Relaxed structures: Ti4Ru8SnGe3

In Ti4Ru8SnGe3, every Ti atom was replaced by Zr or Hf. Each began in the structure of Ti4Ru8SnGe3, and the atoms and the lattice relaxed within its symmetry.

Ti4Ru8SnGe3 (Pm-3m), relaxed in r2SCAN-L (VASP):
{"group": "Pm-3m", "cell": {"a": 6.126}, "sites": [["Ge", "3d", 0, 0, 0.5], ["Ru", "8g", 0.2461, 0.2461, 0.2461], ["Sn", "1b", 0.5, 0.5, 0.5], ["Ti", "1a", 0, 0, 0], ["Ti", "3c", 0, 0.5, 0.5]]}

Zr4Ru8SnGe3 (Pm-3m), relaxed in PBEsol (VASP):
{"group": "Pm-3m", "cell": {"a": 6.261}, "sites": [["Ge", "3d", 0, 0, 0.5], ["Ru", "8g", 0.2468, 0.2468, 0.2468], ["Sn", "1b", 0.5, 0.5, 0.5], ["Zr", "1a", 0, 0, 0], ["Zr", "3c", 0, 0.5, 0.5]]}

Zr4Ru8SnGe3 (Pm-3m), relaxed in r2SCAN-L (VASP):
{"group": "Pm-3m", "cell": {"a": 6.325}, "sites": [["Ge", "3d", 0, 0, 0.5], ["Ru", "8g", 0.2469, 0.2469, 0.2469], ["Sn", "1b", 0.5, 0.5, 0.5], ["Zr", "1a", 0, 0, 0], ["Zr", "3c", 0, 0.5, 0.5]]}

Hf4Ru8SnGe3 (Pm-3m), relaxed in PBEsol (VASP):
{"group": "Pm-3m", "cell": {"a": 6.23}, "sites": [["Ge", "3d", 0, 0, 0.5], ["Hf", "1a", 0, 0, 0], ["Hf", "3c", 0, 0.5, 0.5], ["Ru", "8g", 0.2468, 0.2468, 0.2468], ["Sn", "1b", 0.5, 0.5, 0.5]]}

Hf4Ru8SnGe3 (Pm-3m), relaxed in r2SCAN-L (VASP):
{"group": "Pm-3m", "cell": {"a": 6.29}, "sites": [["Ge", "3d", 0, 0, 0.5], ["Hf", "1a", 0, 0, 0], ["Hf", "3c", 0, 0.5, 0.5], ["Ru", "8g", 0.2469, 0.2469, 0.2469], ["Sn", "1b", 0.5, 0.5, 0.5]]}

Zr4Ru8SnGe3 (Pm-3m), held on the lattice of Ti4Ru8SnGe3, relaxed in r2SCAN (VASP):
{"group": "Pm-3m", "cell": {"a": 6.102}, "sites": [["Ge", "3d", 0, 0, 0.5], ["Ru", "8g", 0.2467, 0.2467, 0.2467], ["Sn", "1b", 0.5, 0.5, 0.5], ["Zr", "1a", 0, 0, 0], ["Zr", "3c", 0, 0.5, 0.5]]}

Zr4Ru8SnGe3 (Pm-3m), held on the lattice of Ti4Ru8SnGe3, relaxed in PBEsol (VASP):
{"group": "Pm-3m", "cell": {"a": 6.068}, "sites": [["Ge", "3d", 0, 0, 0.5], ["Ru", "8g", 0.2467, 0.2467, 0.2467], ["Sn", "1b", 0.5, 0.5, 0.5], ["Zr", "1a", 0, 0, 0], ["Zr", "3c", 0, 0.5, 0.5]]}

Zr4Ru8SnGe3 (Pm-3m), held on the lattice of Ti4Ru8SnGe3, relaxed in r2SCAN-L (VASP):
{"group": "Pm-3m", "cell": {"a": 6.126}, "sites": [["Ge", "3d", 0, 0, 0.5], ["Ru", "8g", 0.2468, 0.2468, 0.2468], ["Sn", "1b", 0.5, 0.5, 0.5], ["Zr", "1a", 0, 0, 0], ["Zr", "3c", 0, 0.5, 0.5]]}
